Relaxed surfaces of SrC4O4 (I4/mcm)

Miller indices refer to the conventional cell with roughly a = 6.1 Å, c = 12.0 Å. A slab's termination, or an adsorbate's site, needn't be the most stable one. Unless it was free, the lattice is the bulk crystal's, which may come from another functional.

A (100) slab (32 C, 32 O and 8 Sr atoms), relaxed in r2SCAN+rVV10:
72
Lattice="6.0236 0 0 0 12.0887 0 0 0 26.6881" pbc="T T F"
O 1.576 1.606 7.773
O 4.448 4.438 7.773
O 4.448 7.651 7.773
O 1.576 10.482 7.773
C 2.324 0.74 8.246
C 3.699 5.304 8.246
C 3.699 6.784 8.246
C 2.324 11.349 8.246
Sr 0 3.022 8.963
Sr 0 9.067 8.963
C 3.469 0.728 9.171
C 2.555 5.317 9.171
C 2.555 6.772 9.171
C 3.469 11.361 9.171
O 4.106 1.624 9.804
O 1.917 4.421 9.804
O 1.917 7.668 9.804
O 4.106 10.465 9.804
O 1.137 1.641 10.781
O 4.886 4.403 10.781
O 4.886 7.686 10.781
O 1.137 10.447 10.781
C 0.506 0.73 11.368
C 5.518 5.315 11.368
C 5.518 6.774 11.368
C 0.506 11.359 11.368
Sr 3.012 3.022 11.792
Sr 3.012 9.067 11.792
C 5.464 0.734 12.36
C 0.56 5.311 12.36
C 0.56 6.778 12.36
C 5.464 11.355 12.36
O 4.846 1.651 12.951
O 1.178 4.393 12.951
O 1.178 7.696 12.951
O 4.846 10.437 12.951
O 1.834 1.651 13.737
O 4.189 4.393 13.737
O 4.189 7.696 13.737
O 1.834 10.437 13.737
C 2.452 0.734 14.328
C 3.572 5.311 14.328
C 3.572 6.778 14.328
C 2.452 11.355 14.328
Sr 0 3.022 14.896
Sr 0 9.067 14.896
C 3.518 0.73 15.32
C 2.506 5.315 15.32
C 2.506 6.774 15.32
C 3.518 11.359 15.32
O 4.149 1.641 15.907
O 1.875 4.403 15.907
O 1.875 7.686 15.907
O 4.149 10.447 15.907
O 1.094 1.624 16.884
O 4.929 4.421 16.884
O 4.929 7.668 16.884
O 1.094 10.465 16.884
C 0.457 0.728 17.517
C 5.566 5.317 17.517
C 5.566 6.772 17.517
C 0.457 11.361 17.517
Sr 3.012 3.022 17.725
Sr 3.012 9.067 17.725
C 5.336 0.74 18.442
C 0.687 5.304 18.442
C 0.687 6.784 18.442
C 5.336 11.349 18.442
O 4.588 1.606 18.915
O 1.436 4.438 18.915
O 1.436 7.651 18.915
O 4.588 10.482 18.915
